Relaxed point defects in Th2TiO6 (C2/c)

Each is one defect in a periodic cell, named by the atoms that it adds and removes. Nearby atoms may have rearranged, and its site needn't be the most stable one. Unless it was free, the lattice is the bulk crystal's, which may come from another functional.

One O vacancy (O47Th16Ti8, charge +2), loosely relaxed in r2SCAN:
71
Lattice="2.9349 5.2551 -7.767 2.9349 -5.2551 -7.767 -9.6282 0 -7.4197" pbc="T T T"
O -4.938 -1.337 -19.761
Th -3.356 -0.143 -18.668
O -5.356 1.21 -18.292
O -2.204 -1.954 -18.013
O -1.245 0.845 -17.819
Ti 0.263 -0.177 -17.285
Ti -5.898 -2.704 -17.159
O 1.605 0.919 -16.675
O -4.525 -1.499 -16.551
O -4.583 3.478 -16.446
Th 3.946 0.028 -16.036
O -0.198 -1.336 -15.934
O -6.431 -3.86 -15.815
Th -2.282 -2.643 -15.821
Th -2.211 2.819 -15.777
O -6.449 1.301 -15.697
O -0.646 1.398 -14.816
Th -4.919 -0.055 -14.575
O 2.596 -0.736 -14.258
O -3.596 1.753 -14.28
O -2.521 -0.848 -14.209
O -3.697 -3.356 -14.056
Ti -1.154 0.183 -13.501
Ti -7.358 2.751 -13.363
Ti -7.422 -2.489 -13.191
O 0.182 -0.893 -12.818
O 1.36 1.869 -12.757
O -6.005 1.601 -12.737
O -6.086 -3.635 -12.583
O -4.997 4.395 -12.637
O -4.928 -0.865 -12.548
Th 2.539 0.048 -12.148
O -1.659 1.331 -12.125
O -1.682 -3.945 -12.006
Th -3.731 2.592 -12.034
Th -3.789 -2.704 -11.879
O -7.914 -1.328 -11.842
Th 0.007 -2.604 -11.021
Th -0.012 2.613 -10.982
O -2.137 -1.362 -10.89
O -2.19 3.91 -10.883
Th -6.281 0.009 -10.816
O -8.355 1.337 -10.706
O 1.124 -4.472 -10.379
O 2.36 -1.688 -10.381
O 1.203 0.791 -10.364
O 2.308 3.553 -10.351
O -3.949 0.901 -10.237
O -5.125 -1.843 -10.145
Ti 3.635 2.475 -9.651
Ti -2.596 -0.145 -9.574
O -0.062 -1.885 -8.871
O -1.239 0.934 -8.947
O -0.124 3.434 -8.886
O -6.354 0.733 -8.671
Th 1.049 -0.007 -8.252
O -3.106 -1.264 -8.155
O 2.695 3.974 -7.274
Th -1.443 -2.612 -7.105
O 2.692 -1.305 -7.129
Th -1.456 2.648 -7.105
Th -7.804 0.065 -6.956
O -3.597 1.341 -6.952
O -0.313 -0.749 -6.476
O 0.865 1.735 -6.507
O 0.849 -3.558 -6.387
O -5.45 -0.934 -6.226
Ti -4.076 0.176 -5.598
O -2.731 -0.904 -4.979
O -1.553 1.869 -4.991
Th -0.414 0.015 -4.341

One O vacancy (O47Th16Ti8), loosely relaxed in r2SCAN:
71
Lattice="2.9349 5.2551 -7.767 2.9349 -5.2551 -7.767 -9.6282 0 -7.4197" pbc="T T T"
O -4.976 -1.306 -19.651
Th -3.358 -0.03 -18.547
O -5.432 1.293 -18.486
O -2.18 -1.861 -17.949
O -1.023 0.916 -17.911
Ti 0.328 -0.163 -17.281
Ti -5.95 -2.781 -17.143
Ti -5.945 2.466 -17.138
O 1.685 0.914 -16.648
O -4.587 -1.689 -16.52
O -4.586 3.55 -16.515
O -3.429 0.763 -16.448
Th 3.996 -0.009 -16.009
O -0.173 -1.341 -15.934
O -6.445 -3.961 -15.801
Th -2.301 -2.634 -15.818
O -6.442 1.302 -15.785
Th -2.283 2.619 -15.828
O -0.644 1.328 -14.766
Th -4.821 0.001 -14.69
O -6.913 3.942 -14.598
O 2.633 -0.8 -14.247
O -3.725 -3.385 -14.065
O -3.668 1.865 -14.068
O -2.503 -0.926 -14.034
Ti -1.142 0.161 -13.413
Ti -7.412 2.781 -13.239
O 0.215 -0.914 -12.78
O 1.379 1.868 -12.762
O -4.959 -0.837 -12.599
O -6.05 1.703 -12.604
O -4.923 4.567 -12.562
O -1.639 -3.917 -12.066
Th 2.537 0.02 -12.149
O -1.645 1.339 -12.071
Th -3.754 2.67 -11.965
Th -3.748 -2.632 -11.94
O -7.925 -1.293 -11.901
Th 0.027 -2.631 -10.996
Th 0.009 2.616 -10.994
O -2.108 -1.335 -10.894
O -2.109 3.933 -10.877
Th -6.279 -0.032 -10.825
O 1.155 -4.494 -10.369
O 2.325 -1.712 -10.378
O 1.164 0.765 -10.373
O 2.323 3.539 -10.35
O -5.092 -1.856 -10.177
O -3.965 0.911 -10.215
Ti -2.619 -0.159 -9.548
O -0.079 -1.857 -8.877
O -1.265 0.927 -8.926
O -0.085 3.385 -8.872
O -6.357 0.767 -8.697
Th 1.065 0 -8.251
O -3.106 -1.324 -8.184
O 2.722 -1.293 -7.237
Th -1.452 -2.618 -7.116
Th -1.458 2.614 -7.113
Th -7.755 -0.003 -6.957
O -3.593 1.324 -7
O 0.836 -3.572 -6.479
O -0.372 -0.717 -6.508
O 0.869 1.702 -6.458
O -5.439 -0.924 -6.264
Ti 2.167 -2.436 -5.875
Ti -4.076 0.156 -5.64
O -2.731 -0.921 -4.998
O -1.556 1.855 -4.994
Th -0.402 0 -4.364
O 1.246 1.298 -3.298

One O vacancy (O47Th16Ti8, charge +1, atomic moments summing to 0.5 μB), loosely relaxed in r2SCAN:
71
Lattice="2.9349 5.2551 -7.767 2.9349 -5.2551 -7.767 -9.6282 0 -7.4197" pbc="T T T"
O -4.952 -1.311 -19.694
Th -3.355 -0.048 -18.593
O -5.414 1.248 -18.427
O -2.164 -1.856 -17.969
O -1.144 0.914 -17.849
Ti 0.285 -0.168 -17.286
Ti -5.898 -2.744 -17.157
Ti -5.933 2.463 -17.108
O 1.634 0.91 -16.66
O -4.551 -1.555 -16.546
O -4.571 3.538 -16.46
Th 3.966 0.013 -16.023
O -0.171 -1.34 -15.935
O -6.441 -3.905 -15.819
Th -2.277 -2.628 -15.829
O -6.442 1.291 -15.763
Th -2.266 2.665 -15.842
O -0.647 1.356 -14.791
O -6.924 -1.296 -14.563
Th -4.858 -0.02 -14.647
O 2.614 -0.764 -14.257
O -3.618 1.801 -14.167
O -3.682 -3.367 -14.069
O -2.512 -0.871 -14.149
Ti -1.155 0.176 -13.45
Ti -7.393 2.78 -13.294
Ti -7.433 -2.474 -13.214
O 0.182 -0.916 -12.802
O 1.36 1.852 -12.764
O -6.026 1.67 -12.678
O -6.083 -3.575 -12.581
O -4.904 -0.804 -12.574
O -4.948 4.478 -12.588
Th 2.523 0.015 -12.146
O -1.654 1.339 -12.086
O -1.668 -3.941 -12.049
Th -3.741 2.636 -12
Th -3.782 -2.665 -11.918
O -7.919 -1.308 -11.861
Th 0.003 -2.632 -11.013
Th 0.006 2.617 -10.993
O -2.133 -1.349 -10.888
O -2.146 3.93 -10.885
Th -6.282 0.015 -10.827
O 1.097 -4.523 -10.389
O 2.349 -1.712 -10.355
O 1.145 0.746 -10.379
O 2.334 3.524 -10.368
O -5.129 -1.828 -10.177
O -3.974 0.927 -10.201
Ti -2.628 -0.157 -9.556
O -0.07 -1.894 -8.874
O -1.266 0.904 -8.912
O -0.083 3.393 -8.878
O -6.435 0.833 -8.723
Th 1.053 -0.019 -8.257
O -3.134 -1.319 -8.183
O 2.699 3.977 -7.214
Th -1.464 -2.61 -7.107
Th -1.448 2.625 -7.112
Th -7.774 0.038 -6.951
O -3.59 1.327 -6.98
O -0.307 -0.762 -6.479
O 0.872 1.719 -6.496
O 0.846 -3.554 -6.429
O -5.457 -0.933 -6.302
Ti -4.094 0.155 -5.642
O -2.738 -0.925 -5.029
O -1.54 1.873 -4.985
Th -0.415 0.005 -4.35
O 1.246 1.325 -3.325

One O vacancy (O47Th16Ti8, charge -2), loosely relaxed in r2SCAN:
71
Lattice="2.9349 5.2551 -7.767 2.9349 -5.2551 -7.767 -9.6282 0 -7.4197" pbc="T T T"
O -4.978 -1.338 -19.669
Th -3.402 0.011 -18.516
O -2.105 -1.787 -17.962
O -1.179 1.064 -17.964
Ti -5.899 -2.756 -17.155
Ti 0.132 -0.13 -17.209
Ti -5.749 2.396 -17.128
O -4.603 -1.521 -16.564
O 1.593 0.884 -16.604
O -4.529 3.702 -16.435
Th 3.94 0.015 -15.994
O -0.125 -1.436 -15.868
Th -2.359 2.574 -15.924
Th -2.273 -2.5 -15.813
O -6.391 1.248 -15.815
O -0.686 1.26 -14.879
Th -4.798 -0.002 -14.688
O 2.627 -0.837 -14.251
O -3.711 -3.303 -14.087
O -3.638 1.841 -14.149
O -2.466 -0.866 -13.985
Ti -1.078 0.197 -13.387
Ti -7.406 2.786 -13.271
O 0.216 -0.992 -12.751
O 1.196 1.706 -12.838
O -6.082 -3.518 -12.562
O -4.937 -0.768 -12.59
O -6.021 1.724 -12.635
O -4.953 4.53 -12.597
O -1.661 -3.915 -12.107
Th 2.505 -0.028 -12.144
O -1.63 1.412 -12.083
Th -3.719 2.72 -11.992
Th -3.774 -2.597 -11.941
O -7.862 -1.277 -11.858
O 4.14 1.194 -11.175
Th -0.002 -2.678 -11.009
Th 0.056 2.662 -10.985
O -2.1 -1.332 -10.845
Th -6.256 0.088 -10.811
O -2.158 3.968 -10.81
O 2.381 3.441 -10.562
O 1.059 -4.597 -10.385
O 2.316 -1.75 -10.373
O 1.098 0.72 -10.374
O -3.953 0.997 -10.21
O -4.966 -1.623 -10.135
Ti -2.686 -0.173 -9.521
O -0.034 -1.955 -8.859
O -1.285 0.836 -8.864
O -6.48 0.998 -8.752
O 0.011 3.317 -8.842
O 3.154 -3.933 -8.398
Th 1.077 -0.049 -8.266
O -3.138 -1.344 -8.137
O 2.704 -1.324 -7.163
O 2.684 3.99 -7.2
Th -1.508 -2.635 -7.12
Th -1.438 2.557 -7.118
Th -7.758 0.063 -6.961
O -3.611 1.307 -7.028
O -0.271 -0.829 -6.472
O 0.892 1.659 -6.486
O 0.807 -3.59 -6.408
O -5.474 -0.921 -6.306
Ti 2.177 -2.478 -5.79
Ti -4.09 0.143 -5.679
O -2.735 -0.969 -5.064
O -1.562 1.798 -4.991
Th -0.376 -0.047 -4.335
O 1.229 1.298 -3.343

One O vacancy (O47Th16Ti8, charge -1, atomic moments summing to 1.1 μB), loosely relaxed in r2SCAN:
71
Lattice="2.9349 5.2551 -7.767 2.9349 -5.2551 -7.767 -9.6282 0 -7.4197" pbc="T T T"
O -4.97 -1.333 -19.689
Th -3.384 0.002 -18.6
O -2.074 -1.72 -17.928
O -1.246 1.078 -17.949
Ti 0.156 -0.145 -17.238
Ti -5.878 -2.748 -17.143
Ti -5.815 2.418 -17.126
O -4.557 -1.527 -16.557
O 1.656 0.936 -16.581
O -4.52 3.672 -16.455
Th 3.912 0.014 -16.005
O -0.118 -1.465 -15.852
Th -2.303 2.648 -15.897
Th -2.236 -2.574 -15.823
O -6.401 1.259 -15.792
O -0.681 1.282 -14.902
Th -4.835 -0.019 -14.651
O 2.625 -0.826 -14.247
O -3.639 1.823 -14.184
O -3.677 -3.342 -14.071
O -2.492 -0.867 -14.08
Ti -1.093 0.178 -13.455
Ti -7.388 2.798 -13.289
O 0.178 -0.986 -12.774
O 1.201 1.712 -12.843
O -6.088 -3.52 -12.578
O -4.928 -0.773 -12.575
O -6.021 1.72 -12.635
O -4.976 4.496 -12.617
O -1.673 -3.946 -12.055
Th 2.489 -0.021 -12.142
O -1.645 1.339 -12.127
Th -3.714 2.696 -11.995
Th -3.777 -2.618 -11.928
O -7.877 -1.29 -11.847
O 4.158 1.189 -11.137
Th -0.007 -2.674 -10.981
Th 0.01 2.636 -10.997
O -2.13 3.867 -10.879
O -2.119 -1.34 -10.841
Th -6.269 0.078 -10.813
O 2.376 3.451 -10.54
O 1.078 -4.585 -10.385
O 1.102 0.717 -10.381
O 2.351 -1.739 -10.344
O -3.975 1.016 -10.176
O -4.984 -1.622 -10.126
Ti -2.692 -0.165 -9.528
O -0.02 -1.911 -8.861
O -1.298 0.848 -8.884
O -6.482 0.971 -8.752
O 0.008 3.306 -8.846
O 3.163 -3.898 -8.398
Th 1.062 -0.019 -8.263
O -3.135 -1.322 -8.134
O 2.693 3.98 -7.23
Th -1.487 -2.633 -7.13
O 2.694 -1.307 -7.149
Th -1.439 2.564 -7.102
Th -7.762 0.059 -6.968
O -3.606 1.281 -6.983
O -0.267 -0.807 -6.466
O 0.905 1.677 -6.466
O 0.816 -3.572 -6.402
O -5.478 -0.928 -6.295
Ti 2.169 -2.463 -5.791
Ti -4.1 0.129 -5.637
O -2.727 -0.956 -5.049
O -1.559 1.828 -4.965
Th -0.397 -0.031 -4.337
O 1.231 1.328 -3.322
